Relaxed point defects in TaNaAgAuO4 (P2/c)

Each is one defect in a periodic cell, named by the atoms that it adds and removes. Nearby atoms may have rearranged, and its site needn't be the most stable one. Unless it was free, the lattice is the bulk crystal's, which may come from another functional.

One O vacancy (Ag8Au8Na8O31Ta8, charge +2), loosely relaxed in r2SCAN:
63
Lattice="5.1543 -6.6667 5.2165 5.1543 6.6667 5.2165 -2.8366 0 10.4566" pbc="T T T"
O 0.158 0.65 3.218
Au 2.206 -2.254 3.873
Ag 2.228 0.798 3.88
O 4.298 0.649 4.613
Au 2.438 3.657 4.639
O -0.549 -0.637 5.81
O 6.104 -4.384 6.221
O 6.114 2.187 6.301
Na 4.653 -2.567 6.42
Ta 4.835 -5.789 6.514
Ag 1.48 -0.921 6.467
Ta 4.839 0.81 6.5
Na 4.881 4.132 6.543
Au 1.492 2.181 6.571
O 3.476 -4.467 6.807
O 3.459 2.074 6.955
O 3.525 -0.703 7.196
O -1.263 0.706 8.44
O 5.349 0.4 8.465
O 5.4 4.482 8.792
Na 3.969 -4.207 9.09
Au 0.916 -2.208 9.11
Ag 7.389 0.686 9.128
Ta 4.039 5.786 9.094
Ta 3.728 -0.559 9.156
Ag 0.641 1.201 9.201
Na 4.205 2.606 9.154
O 2.947 -2.261 9.439
O 2.769 4.406 9.443
O 9.423 0.638 9.804
O 2.679 0.842 9.824
O 4.57 -0.571 10.931
O -1.927 -0.612 11.056
O 4.713 -4.427 11.37
O 4.688 2.251 11.43
Ta 3.392 -5.792 11.728
Na 3.433 -2.534 11.711
Ag 0.105 -0.826 11.749
Ag 6.642 -0.788 11.65
Au 6.668 2.278 11.707
Na 3.362 4.15 11.739
Au 0.074 2.333 11.837
Ta 3.383 0.951 11.865
O 2.088 -4.427 12.003
O 2.053 2.246 12.168
O 2.163 -0.626 12.416
O 8.688 -0.648 12.394
O 3.928 0.677 13.707
O 3.99 -2.214 14.004
O 4.091 4.545 14.043
Na 2.604 -4.115 14.316
Au 5.959 -2.301 14.324
Ta 2.655 -0.914 14.34
Ag 5.976 0.813 14.339
Ta 2.675 5.813 14.336
Na 2.825 2.603 14.45
O 1.336 -2.222 14.648
O 1.416 4.452 14.642
O 7.98 0.63 15.026
O 3.201 -0.716 16.28
Ag 5.281 -0.8 16.89
Au 5.265 2.278 16.999
O 7.294 -0.624 17.639

One O vacancy (Ag8Au8Na8O31Ta8, charge +1, atomic moments summing to 0.7 μB), loosely relaxed in r2SCAN:
63
Lattice="5.1543 -6.6667 5.2165 5.1543 6.6667 5.2165 -2.8366 0 10.4566" pbc="T T T"
O 0.161 0.637 3.219
Au 2.2 -2.231 3.896
Ag 2.225 1.014 3.904
O 4.168 -2.22 4.22
O 4.31 0.656 4.607
O -0.544 -0.645 5.818
O 6.095 -4.398 6.196
O 6.143 2.179 6.292
Ta 4.83 -5.808 6.523
Na 4.675 -2.565 6.461
Ag 1.486 -0.83 6.469
Ta 4.833 0.84 6.496
Au 1.534 2.289 6.516
Na 4.813 4.113 6.525
O 3.483 -4.475 6.819
O 3.51 2.16 6.89
O 3.523 -0.668 7.196
O 5.33 0.444 8.474
O -1.269 0.703 8.457
O 5.396 4.486 8.8
Na 4.071 -4.2 9.124
Au 0.947 -2.203 9.103
Ag 7.377 0.461 9.148
Ta 4.034 5.795 9.1
Ta 3.75 -0.571 9.16
Ag 0.667 1.229 9.154
Na 4.207 2.607 9.155
Au 7.281 -2.653 9.319
O 2.975 -2.282 9.426
O 2.769 4.402 9.455
O 9.406 0.593 9.821
O 2.694 0.831 9.821
O 4.536 -0.575 10.955
O -1.915 -0.623 11.073
O 4.716 -4.437 11.383
O 4.695 2.237 11.434
Ag 6.635 -0.983 11.64
Na 3.42 -2.551 11.715
Au 6.675 2.243 11.716
Ta 3.418 -5.794 11.765
Ag 0.1 -0.798 11.776
Au 0.069 2.346 11.816
Na 3.393 4.143 11.752
Ta 3.386 0.941 11.868
O 2.094 -4.441 12.03
O 2.053 2.243 12.148
O 8.685 -0.654 12.404
O 2.153 -0.628 12.434
O 3.934 0.671 13.71
O 3.984 -2.219 14.012
O 4.124 4.54 14.042
Na 2.582 -4.134 14.333
Au 5.955 -2.299 14.343
Ta 2.652 -0.912 14.361
Ag 5.981 0.794 14.365
Ta 2.667 5.76 14.362
Na 2.822 2.592 14.453
O 1.468 4.379 14.723
O 7.99 0.634 15.045
O 3.201 -0.712 16.289
Ag 5.254 -0.909 16.988
Au 5.28 2.246 17.007
O 7.298 -0.659 17.661

One Ag vacancy (Ag7Au8Na8O32Ta8, charge -1), loosely relaxed in r2SCAN:
63
Lattice="5.1543 -6.6667 5.2165 5.1543 6.6667 5.2165 -2.8366 0 10.4566" pbc="T T T"
O 0.19 0.653 3.228
Au 2.234 -2.271 3.91
Ag 2.234 0.868 3.902
O 4.183 4.439 4.269
O 4.266 0.686 4.583
O -0.53 -0.66 5.83
Ta 4.83 -5.795 6.517
Na 4.828 -2.543 6.528
Ag 1.508 -0.818 6.533
Ta 4.852 0.86 6.511
Au 1.519 2.259 6.531
Na 4.797 4.115 6.517
O 3.5 -4.445 6.829
O 3.495 2.19 6.841
O 3.553 -0.654 7.215
O 5.334 0.646 8.455
O -1.229 0.677 8.475
O 5.391 -2.219 8.848
O 5.413 4.455 8.808
Na 4.092 -4.12 9.145
Ta 4.071 -0.873 9.129
Ag 7.373 0.839 9.131
Ag 0.809 0.882 9.135
Na 4.094 2.545 9.126
Ta 4.083 5.794 9.131
Au 0.785 -2.27 9.153
Au 7.364 -2.28 9.175
O 2.781 4.438 9.434
O 2.76 -2.221 9.473
O 2.846 0.655 9.835
O 9.416 0.659 9.809
O -1.947 -0.633 11.051
O 4.617 -0.644 11.059
O 4.699 -4.471 11.423
O 4.699 2.227 11.428
Au 0.104 2.268 11.75
Au 6.676 2.276 11.737
Na 3.356 4.126 11.743
Ta 3.357 -5.811 11.767
Na 3.39 -2.551 11.754
Ag 0.092 -0.834 11.76
Ag 6.665 -0.846 11.75
Ta 3.387 0.869 11.765
O 2.073 -4.433 12.066
O 2.074 2.222 12.071
O 8.721 -0.639 12.419
O 2.136 -0.628 12.45
O 3.929 0.652 13.687
O 3.99 -2.222 14.013
O 3.966 4.457 14.038
Au 5.961 -2.28 14.33
Ag 5.977 0.845 14.341
Ta 2.621 5.796 14.311
Na 2.675 -4.111 14.36
Ta 2.697 -0.873 14.405
Na 2.67 2.557 14.364
O 1.369 -2.22 14.699
O 8.01 0.654 15.034
O 3.17 -0.64 16.283
O 3.288 -4.435 16.64
O 3.287 2.241 16.64
Au 5.257 2.287 16.964
O 7.323 -0.635 17.653

One Ta vacancy (Ag8Au8Na8O32Ta7, charge -5), loosely relaxed in r2SCAN:
63
Lattice="5.1543 -6.6667 5.2165 5.1543 6.6667 5.2165 -2.8366 0 10.4566" pbc="T T T"
O 0.297 0.534 3.499
Au 2.227 -2.302 3.838
Ag 2.299 0.911 3.822
O 4.182 4.361 4.319
O 4.302 0.683 4.583
O -0.544 -0.69 5.886
O 6.129 2.221 6.204
Na 4.789 -2.488 6.526
Ag 1.495 -1.334 6.521
Ta 4.81 0.883 6.523
Au 1.49 2.23 6.531
Na 4.801 4.184 6.524
O 3.48 2.215 6.823
O 3.245 -3.819 7.061
O 3.549 -0.604 7.216
O -1.239 0.632 8.472
O 5.304 0.677 8.46
O 5.405 4.352 8.734
O 5.369 -2.187 8.875
Na 4.233 -4.25 8.954
Ta 4.167 5.871 9.01
Ta 4.004 -0.895 9.128
Na 4.06 2.568 9.125
Au 0.682 -2.263 9.163
Au 7.358 -2.304 9.215
Ag 0.746 0.942 9.228
Ag 7.319 0.86 9.154
O 2.673 -2.141 9.573
O 9.313 0.55 9.551
O 2.841 4.379 9.604
O 2.823 0.666 9.833
O -1.767 -0.834 10.952
O 4.616 -0.662 11.041
O 4.667 2.179 11.336
O 4.684 -4.481 11.425
Ag 6.642 -0.711 11.724
Au 0.146 2.458 11.733
Na 3.376 4.121 11.747
Ta 3.388 -5.923 11.756
Na 3.387 -2.625 11.753
Ag 0.118 -0.709 11.778
Ta 3.397 0.881 11.758
Au 6.626 2.454 11.783
O 2.089 -4.479 12.064
O 2.107 2.166 12.156
O 8.529 -0.829 12.544
O 2.148 -0.663 12.452
O 3.947 0.66 13.679
O 4.072 -2.143 13.948
O 3.908 4.372 13.889
Ag 6.032 0.941 14.263
Au 6.065 -2.263 14.355
Ta 2.729 -0.897 14.366
Na 2.692 2.568 14.375
Ta 2.589 5.868 14.488
Na 2.546 -4.249 14.57
O 1.376 -2.193 14.644
O 8.012 0.638 15.038
O 3.204 -0.614 16.282
O 3.52 -3.797 16.472
Ag 5.252 -1.323 17.01
Au 5.281 2.239 16.956
O 7.301 -0.681 17.612

One Ta vacancy (Ag8Au8Na8O32Ta7, charge -4, atomic moments summing to 0.9 μB), loosely relaxed in r2SCAN:
63
Lattice="5.1543 -6.6667 5.2165 5.1543 6.6667 5.2165 -2.8366 0 10.4566" pbc="T T T"
O 0.29 0.533 3.487
Au 2.204 -2.301 3.861
Ag 2.279 0.816 3.903
O 4.198 4.363 4.308
O 4.298 0.673 4.593
O -0.552 -0.688 5.882
Na 4.791 -2.496 6.527
Ag 1.487 -1.06 6.515
Ta 4.815 0.892 6.526
Au 1.493 2.244 6.534
Na 4.8 4.184 6.524
O 3.48 2.209 6.834
O 3.269 -3.872 7.113
O 3.548 -0.624 7.21
O -1.234 0.638 8.47
O 5.31 0.669 8.458
O 5.39 4.354 8.744
O 5.392 -2.188 8.856
Na 4.267 -4.244 9.037
Ta 4.15 5.87 8.999
Au 0.7 -2.264 9.12
Ta 4.026 -0.901 9.127
Ag 7.341 0.796 9.094
Na 4.057 2.574 9.134
Au 7.383 -2.299 9.183
Ag 0.778 0.865 9.171
O 2.696 -2.166 9.525
O 9.321 0.554 9.561
O 2.828 4.385 9.608
O 2.838 0.661 9.833
O -1.754 -0.832 10.961
O 4.61 -0.666 11.048
O 4.687 -4.472 11.421
O 4.691 2.183 11.377
Ag 6.627 -0.766 11.726
Au 0.128 2.468 11.703
Na 3.369 4.133 11.746
Ta 3.389 -5.909 11.756
Na 3.391 -2.619 11.752
Ag 0.134 -0.763 11.77
Ta 3.395 0.877 11.758
Au 6.63 2.478 11.818
O 2.091 -4.467 12.068
O 2.072 2.163 12.123
O 2.152 -0.667 12.448
O 8.513 -0.826 12.535
O 3.934 0.651 13.679
O 3.92 4.382 13.882
O 4.048 -2.172 13.996
Ag 6 0.848 14.319
Au 6.045 -2.272 14.394
Ta 2.71 -0.904 14.368
Na 2.699 2.575 14.366
Na 2.515 -4.234 14.476
Ta 2.604 5.871 14.5
O 1.354 -2.193 14.664
O 8.004 0.64 15.04
O 3.209 -0.633 16.288
O 3.488 -3.869 16.421
O 3.296 2.216 16.651
Au 5.285 2.247 16.947
Ag 5.264 -1.052 17.009
O 7.308 -0.677 17.614

One Au vacancy (Ag8Au7Na8O32Ta8, charge -1), loosely relaxed in r2SCAN:
63
Lattice="5.1543 -6.6667 5.2165 5.1543 6.6667 5.2165 -2.8366 0 10.4566" pbc="T T T"
O 0.195 0.645 3.236
Au 2.219 -2.289 3.921
Ag 2.19 0.749 3.994
O 4.178 4.455 4.265
O 4.238 0.636 4.622
O -0.532 -0.647 5.834
O 6.116 2.216 6.194
Ta 4.931 -5.704 6.515
Na 4.818 -2.561 6.52
Ag 1.507 -0.867 6.541
Ta 4.8 0.867 6.541
Au 1.521 2.296 6.524
Na 4.806 4.124 6.526
O 3.489 -4.465 6.864
O 3.493 2.228 6.854
O 3.553 -0.64 7.222
O -1.209 0.639 8.447
O 5.342 0.642 8.457
O 5.4 -2.236 8.79
O 5.397 4.447 8.817
Na 4.075 -4.12 9.122
Au 0.796 -2.285 9.148
Au 7.364 -2.267 9.137
Ag 0.838 0.768 9.071
Ta 4.049 5.783 9.093
Ta 4.104 -0.884 9.176
Ag 7.396 0.856 9.154
Na 4.098 2.547 9.152
O 2.77 -2.225 9.476
O 2.766 4.423 9.488
O 2.831 0.652 9.83
O 9.455 0.656 9.81
O 4.639 -0.678 11.044
O -1.927 -0.651 11.068
O 4.704 -4.43 11.405
O 4.704 2.208 11.402
Ta 3.415 -5.797 11.749
Ag 6.663 -0.807 11.746
Au 6.673 2.226 11.744
Na 3.384 -2.542 11.753
Ag 0.087 -0.89 11.76
Ta 3.274 0.965 11.772
Na 3.368 4.105 11.756
O 2.079 -4.458 12.068
O 2.079 2.26 12.127
O 8.69 -0.677 12.441
O 2.106 -0.646 12.439
O 3.885 0.646 13.689
O 3.989 -2.203 14.026
O 3.974 4.453 14.06
Ag 5.95 0.846 14.327
Na 2.744 -4.113 14.386
Au 5.957 -2.262 14.355
Ta 2.666 -0.869 14.354
Na 2.599 2.552 14.352
Ta 2.642 5.797 14.366
O 1.359 -2.229 14.686
O 7.999 0.644 15.045
O 3.204 -0.641 16.281
O 3.283 -4.406 16.606
Ag 5.246 -0.77 16.974
Au 5.257 2.277 16.967
O 7.291 -0.638 17.658

One interstitial O atom (Ag8Au8Na8O33Ta8, charge -2), loosely relaxed in r2SCAN:
65
Lattice="5.1543 -6.6667 5.2165 5.1543 6.6667 5.2165 -2.8366 0 10.4566" pbc="T T T"
O 1.955 0.581 2.011
O -0.051 0.741 3.401
Au 2.162 -2.212 3.936
Ag 2.156 1.243 4.1
O 4.138 -2.13 4.19
O 4.325 0.715 4.6
O -0.56 -0.62 5.83
Na 4.716 -2.55 6.457
Ag 1.501 -0.762 6.48
Ta 4.856 0.869 6.501
Na 4.702 4.086 6.498
Ta 5.277 -5.836 6.604
Au 1.506 2.308 6.615
O 3.7 -4.525 6.831
O 3.496 2.191 6.88
O 3.556 -0.619 7.184
O -1.244 0.609 8.437
O 5.411 0.604 8.427
O 5.342 -2.266 8.794
O 5.355 4.472 8.833
Na 3.891 -4.116 9.072
Au 7.315 -2.359 9.077
Au 0.764 -2.24 9.051
Ta 4.09 -0.864 9.11
Na 4.159 2.558 9.134
Ta 4.017 5.841 9.063
Ag 7.467 0.761 9.186
Ag 0.792 0.859 9.166
O 2.727 -2.165 9.441
O 2.75 4.406 9.408
O 9.534 0.637 9.834
O 2.888 0.683 9.782
O -2.049 -0.901 10.961
O 4.651 -0.646 11.01
O 4.695 -4.42 11.429
O 4.851 2.152 11.418
Au 0.142 2.56 11.494
Na 3.423 -2.517 11.727
Ag 0.115 -1.346 11.713
Ag 6.718 -0.85 11.739
Ta 3.416 0.918 11.716
Au 6.876 2.145 11.736
Na 3.461 4.136 11.678
Ta 3.393 -5.801 11.762
O 2.138 2.296 11.935
O 2.088 -4.399 12.049
O 8.786 -0.663 12.374
O 2.197 -0.59 12.384
O 3.91 0.719 13.663
O 3.955 4.451 13.927
O 3.949 -2.164 13.967
Na 2.523 -4.079 14.299
Au 5.935 -2.284 14.279
Ta 2.637 -0.825 14.308
Na 2.684 2.562 14.321
Ta 2.565 5.765 14.313
Ag 5.914 0.802 14.355
O 1.299 4.341 14.587
O 7.883 0.611 15.099
O 3.201 -0.651 16.256
O 3.285 -4.188 16.365
O 3.295 2.257 16.655
Ag 5.232 -1.162 16.911
Au 5.269 2.315 16.971
O 7.238 -0.616 17.6

One interstitial O atom (Ag8Au8Na8O33Ta8, charge -1, atomic moments summing to 0.9 μB), loosely relaxed in r2SCAN:
65
Lattice="5.1543 -6.6667 5.2165 5.1543 6.6667 5.2165 -2.8366 0 10.4566" pbc="T T T"
O 0.026 0.686 3.335
Au 2.156 -2.23 3.927
O 4.129 -2.133 4.187
Ag 2.119 0.866 4.215
O 4.309 0.689 4.613
O -0.557 -0.638 5.816
Na 4.721 -2.528 6.451
Ag 1.485 -0.827 6.536
Ta 4.849 0.884 6.517
Na 4.72 4.107 6.484
Ta 5.213 -5.764 6.57
Au 1.514 2.308 6.581
O 3.68 -4.519 6.826
O 3.495 2.203 6.874
O 3.558 -0.628 7.189
O -1.243 0.616 8.427
O 5.398 0.614 8.431
O 5.367 -2.262 8.781
O 5.351 4.459 8.812
Na 3.959 -4.131 9.084
Au 0.777 -2.264 9.087
Au 7.335 -2.332 9.084
Ta 4.091 -0.883 9.105
Ag 0.824 0.808 9.087
Na 4.149 2.548 9.142
Ta 3.994 5.8 9.054
Ag 7.45 0.778 9.172
O 2.746 -2.197 9.445
O 2.735 4.393 9.463
O 9.51 0.643 9.846
O 2.887 0.659 9.783
O -2.018 -0.803 11.021
O 4.654 -0.651 11.015
O 4.705 -4.429 11.403
O 4.831 2.158 11.427
Au 0.118 2.513 11.404
Ta 3.414 -5.807 11.742
Na 3.429 -2.532 11.73
Ag 0.113 -1.265 11.732
Ag 6.701 -0.824 11.717
Ta 3.411 0.9 11.714
Au 6.845 2.176 11.734
Na 3.469 4.12 11.714
O 2.105 2.266 11.905
O 2.086 -4.432 12.011
O 8.731 -0.669 12.385
O 2.198 -0.617 12.388
O -0.768 0.85 12.442
O 3.901 0.709 13.663
O 3.951 -2.185 14.008
O 3.964 4.457 13.991
Na 2.475 -4.08 14.242
Ta 2.641 -0.831 14.315
Ag 5.924 0.811 14.343
Na 2.658 2.559 14.324
Ta 2.586 5.78 14.333
Au 5.916 -2.303 14.372
O 1.315 4.378 14.621
O 7.918 0.609 15.062
O 3.265 -4.182 16.291
O 3.215 -0.644 16.261
O 3.288 2.263 16.643
Au 5.265 2.317 16.942
Ag 5.229 -0.875 16.953
O 7.249 -0.634 17.62

One interstitial Na atom (Ag8Au8Na9O32Ta8, charge +1), relaxed in r2SCAN:
65
Lattice="5.1543 -6.6667 5.2165 5.1543 6.6667 5.2165 -2.8366 0 10.4566" pbc="T T T"
O 0.187 0.638 3.222
Ag 2.238 0.878 3.878
Au 2.18 -2.266 3.988
O 4.154 -2.199 4.275
O 4.267 0.696 4.591
O -0.5 -0.52 5.819
Ag 1.592 -0.482 6.407
Ta 4.82 -5.809 6.519
Na 4.822 -2.54 6.511
Ta 4.824 0.941 6.517
Au 1.526 2.403 6.511
Na 4.787 4.148 6.503
O 3.517 -4.456 6.846
O 3.493 2.273 6.828
O 3.565 -0.601 7.189
O -1.224 0.685 8.439
O 5.337 0.687 8.434
O 5.426 -2.185 8.76
O 5.356 4.454 8.921
Au 7.401 -2.255 9.034
Na 4.124 -4.089 9.106
Ta 4.09 -0.87 9.097
Ag 0.819 0.831 9.115
Ag 7.372 0.875 9.138
Na 4.025 2.553 9.135
Ta 4.047 5.83 9.125
Au 0.84 -2.259 9.241
O 2.72 4.48 9.435
O 2.81 -2.232 9.476
O 2.846 0.63 9.816
O 9.419 0.644 9.813
O 4.631 -0.685 11.029
O -1.955 -0.665 11.053
O 4.708 -4.348 11.411
O 4.75 2.103 11.372
Na 1.961 4.186 11.536
Ta 3.397 -5.678 11.745
Na 3.392 -2.509 11.741
Ag 6.687 -0.95 11.677
Ta 3.408 0.8 11.744
Au 0.068 2.109 11.747
Au 6.723 2.132 11.72
Ag 0.064 -0.959 11.811
Na 4.767 4.175 11.953
O 2.073 -4.351 12.063
O 2.045 2.099 12.079
O 2.128 -0.68 12.433
O 8.712 -0.655 12.419
O 3.922 0.633 13.668
O 3.934 -2.209 14.024
O 4.022 4.485 14.054
Au 5.902 -2.245 14.248
Na 2.721 2.556 14.337
Ta 2.684 5.833 14.342
Na 2.631 -4.09 14.37
Ta 2.62 -0.862 14.361
Ag 5.955 0.85 14.352
O 1.386 4.452 14.562
O 7.993 0.693 15.049
O 3.19 -0.602 16.276
O 3.276 -4.458 16.621
O 3.287 2.293 16.633
Au 5.255 2.407 16.964
Ag 5.161 -0.471 17.057
O 7.254 -0.511 17.65

One interstitial Ag atom (Ag9Au8Na8O32Ta8, charge +1), loosely relaxed in r2SCAN:
65
Lattice="5.1543 -6.6667 5.2165 5.1543 6.6667 5.2165 -2.8366 0 10.4566" pbc="T T T"
O 0.184 0.594 3.237
Au 2.175 -2.296 3.91
Ag 2.212 0.791 3.959
O 4.154 -2.231 4.209
O 4.281 0.665 4.594
O -0.537 -0.634 5.856
Na 4.166 -2.542 6.427
Ta 4.801 -5.907 6.531
Ag 1.485 -0.721 6.546
Ta 4.859 0.948 6.528
Au 1.545 2.322 6.516
Na 4.777 4.123 6.521
O 3.483 -4.564 6.845
O 3.511 2.253 6.829
O 3.536 -0.56 7.194
O 5.362 0.664 8.427
O -1.215 0.657 8.469
O 5.413 -2.211 8.776
O 5.361 4.417 8.845
Na 4.169 -4.138 9.123
Au 0.822 -2.308 9.082
Ta 4.077 -0.872 9.091
Ag 0.844 0.773 9.101
Ag 7.396 0.826 9.12
Na 4.02 2.552 9.128
Au 7.378 -2.272 9.184
Ta 4.064 5.775 9.171
O 2.8 -2.251 9.384
O 2.731 4.46 9.508
O 2.877 0.617 9.827
O 9.425 0.609 9.812
O 4.659 -0.689 11.025
O -1.957 -0.73 11.056
O 4.735 -4.426 11.419
O 4.714 2.247 11.373
Na 3.448 -2.549 11.746
Ag 0.11 -1.071 11.721
Ta 3.499 0.837 11.745
Au 6.68 2.239 11.697
Na 3.337 4.096 11.744
Ta 3.412 -5.749 11.766
Ag 6.67 -0.931 11.762
Au 0.178 1.878 11.753
O 2.098 -4.383 12.076
O 2.116 2.102 12.081
O 2.171 -0.692 12.407
O 8.699 -0.708 12.444
O 3.954 0.622 13.664
O 4.001 4.434 13.999
O 3.948 -2.203 14.101
Ag 6.032 0.929 14.231
Ta 2.596 -0.858 14.309
Na 2.688 2.546 14.332
Ta 2.679 5.767 14.339
Na 2.653 -4.138 14.384
Au 5.918 -2.243 14.416
O 1.363 4.431 14.679
O 8.017 0.679 15.056
O 3.221 -0.567 16.257
O 3.34 -4.62 16.626
O 3.309 2.313 16.638
Ag 5.406 -0.192 16.782
Ag 4.158 -2.48 16.925
Au 5.282 2.522 16.967
O 7.326 -0.614 17.646

One interstitial Ta atom (Ag8Au8Na8O32Ta9, charge +5), loosely relaxed in r2SCAN:
65
Lattice="5.1543 -6.6667 5.2165 5.1543 6.6667 5.2165 -2.8366 0 10.4566" pbc="T T T"
O 0.251 0.604 3.141
Ag 2.224 0.795 3.929
Au 2.403 -2.261 4.218
O 4.3 0.659 4.606
O 4.463 -2.261 4.986
O -0.475 -0.629 5.867
O 6.059 -4.399 6.136
Ta 4.696 -6.029 6.512
Au 1.558 2.498 6.511
Na 5 4.171 6.535
Ag 1.469 -0.378 6.572
Ta 4.789 1.1 6.568
O 3.534 2.449 6.85
O 3.409 -4.688 6.856
Na 3.129 -2.561 6.91
O 3.496 -0.373 7.209
O 5.459 -2.192 8.011
O -1.229 0.709 8.441
O 5.382 0.728 8.436
Au 7.445 -2.243 8.741
O 5.617 4.502 8.923
Au 0.909 -2.287 9.042
Na 4.275 -4.175 9.068
Ta 4.126 -0.759 9.062
Ag 0.791 0.84 9.148
Ag 7.43 0.869 9.085
O 2.943 -2.241 9.213
Na 4.144 2.61 9.195
Ta 4.177 5.759 9.189
O 2.838 4.449 9.507
O 2.86 0.562 9.805
O 9.431 0.586 9.788
O 4.669 -0.77 10.958
O -1.881 -0.633 11.007
O 4.77 -4.365 11.374
O 4.647 2.108 11.438
Na 3.328 -2.604 11.524
Ta 3.475 -5.737 11.71
Ag 0.095 -1.048 11.723
Ta 3.432 0.738 11.723
Au 6.607 1.975 11.712
Ag 6.683 -1.171 11.771
Au 0.084 2.121 11.758
Na 3.447 4.079 11.767
O 2.104 -4.426 11.968
O 2.031 1.943 12.095
O 8.759 -0.808 12.419
O 2.134 -0.908 12.513
O 3.962 0.444 13.693
O 4.081 4.471 14.026
Na 2.424 -4.203 14.228
Ta 2.575 -0.742 14.345
Ag 6.079 0.796 14.308
Na 2.774 2.592 14.321
Ta 2.74 5.792 14.278
O 1.363 4.462 14.547
Au 5.996 -2.265 14.641
O 3.95 -2.285 14.675
O 8.134 0.648 14.995
O 3.306 -0.484 16.391
Ta 3.332 -2.47 16.628
O 3.338 2.301 16.609
Ag 5.403 -0.41 16.928
Au 5.308 2.402 16.874
O 7.393 -0.616 17.584

One interstitial Ta atom (Ag8Au8Na8O32Ta9, charge +4, atomic moments summing to 0.8 μB), loosely relaxed in r2SCAN:
65
Lattice="5.1543 -6.6667 5.2165 5.1543 6.6667 5.2165 -2.8366 0 10.4566" pbc="T T T"
O 0.209 0.559 3.193
Au 2.116 -2.321 3.841
Ag 2.211 0.729 3.948
O 4.076 -2.203 4.251
O 4.314 0.656 4.594
O -0.506 -0.616 5.815
O 6.155 -4.38 6.303
Na 3.318 -2.466 6.449
Ta 4.743 -5.973 6.531
Ta 4.768 1.08 6.545
Au 1.534 2.488 6.492
Na 4.947 4.179 6.517
Ag 1.42 -0.409 6.598
O 3.503 -4.576 6.846
O 3.505 2.426 6.828
O 3.467 -0.389 7.197
O 5.582 -2.171 8.185
O 5.363 0.722 8.414
O -1.174 0.746 8.464
O 5.311 4.396 8.824
Au 0.958 -2.317 8.992
Au 7.55 -2.184 8.96
Ta 4.122 -0.78 9.039
Na 4.28 -4.159 9.056
Ag 7.432 0.956 9.094
O 2.973 -2.283 9.154
Ag 0.831 0.839 9.187
Na 3.972 2.568 9.19
Ta 4.035 5.768 9.165
O 2.696 4.471 9.54
O 2.878 0.527 9.836
O 9.47 0.607 9.813
O 4.704 -0.814 10.928
O -1.825 -0.581 11.054
O 4.742 -4.352 11.371
O 4.732 2.086 11.426
Na 3.261 -2.613 11.471
Ta 3.471 -5.732 11.738
Ag 6.71 -1.097 11.666
Ag 0.173 -1.009 11.715
Au 6.685 2.037 11.735
Ta 3.518 0.703 11.775
Au 0.2 2.032 11.849
Na 3.506 4.065 11.775
O 2.087 -4.443 12.028
O 2.158 1.971 12.121
O 8.707 -0.721 12.39
O 2.226 -0.862 12.465
O 4.004 0.398 13.697
O 4.129 4.47 14.041
Na 2.443 -4.156 14.287
Ag 6.033 0.827 14.331
Na 2.823 2.562 14.325
Ta 2.813 5.811 14.325
Ta 2.529 -0.851 14.379
O 1.478 4.471 14.707
O 3.823 -2.38 14.849
Au 5.871 -2.301 14.776
O 8.053 0.691 15.031
O 3.15 -0.622 16.439
O 3.33 2.275 16.6
Ta 3.653 -2.474 16.91
Au 5.292 2.413 16.909
Ag 5.445 -0.315 16.968
O 7.457 -0.638 17.65

One interstitial Au atom (Ag8Au9Na8O32Ta8, charge +3), loosely relaxed in r2SCAN:
65
Lattice="5.1543 -6.6667 5.2165 5.1543 6.6667 5.2165 -2.8366 0 10.4566" pbc="T T T"
O 0.209 0.629 3.225
Au 2.203 -2.313 3.948
Ag 2.193 0.737 4.016
O 4.182 -2.265 4.245
O 4.192 4.455 4.257
O 4.243 0.641 4.602
O -0.477 -0.626 5.784
O 6.134 -4.422 6.318
Ta 4.784 -5.774 6.475
Na 4.82 -2.549 6.528
Ag 1.55 -0.779 6.516
Ta 4.841 0.876 6.535
Au 1.522 2.248 6.522
Na 4.796 4.11 6.531
O 3.488 -4.419 6.814
O 3.491 2.182 6.833
O 3.571 -0.674 7.203
O -1.187 0.612 8.45
O 5.359 0.628 8.446
O 5.432 -2.209 8.817
O 5.379 4.43 8.862
Ag 7.431 0.869 9.038
Na 4.142 -4.12 9.137
Au 7.392 -2.251 9.129
Ta 4.085 -0.902 9.09
Ag 0.856 0.753 9.1
Na 4.185 2.507 9.125
O 2.691 4.477 9.135
Ta 4.141 5.86 9.096
Au 0.838 -2.291 9.274
O 2.808 -2.253 9.479
O 9.463 0.681 9.788
O 2.864 0.613 9.87
Au 1.672 3.43 10.663
O 4.67 -0.683 11.073
O -1.942 -0.618 11.089
O 4.709 -4.457 11.426
O 4.701 2.176 11.396
Ag 6.761 -0.723 11.54
Na 3.287 -2.59 11.699
Au 6.685 2.26 11.707
Ta 3.395 -5.795 11.762
Ag 0.056 -0.844 11.796
Ta 3.492 0.748 11.771
Na 4.101 4.178 12.039
O 2.065 -4.487 12.075
Au 0.032 2.039 12.1
O 2.056 2.159 12.252
O 2.085 -0.611 12.437
O 8.721 -0.596 12.397
O 3.939 0.622 13.681
Au 5.888 -2.011 13.841
O 3.93 -2.183 13.864
O 4.02 4.429 14.226
Na 2.768 -4.116 14.367
Ta 2.599 -0.889 14.368
Ag 5.973 0.914 14.362
Na 2.705 2.549 14.426
Ta 2.682 5.775 14.373
O 7.996 0.611 15.047
O 3.228 -0.658 16.245
O 3.295 2.223 16.658
Au 5.262 2.254 16.95
Ag 5.278 -0.806 16.988
O 7.363 -0.711 17.652
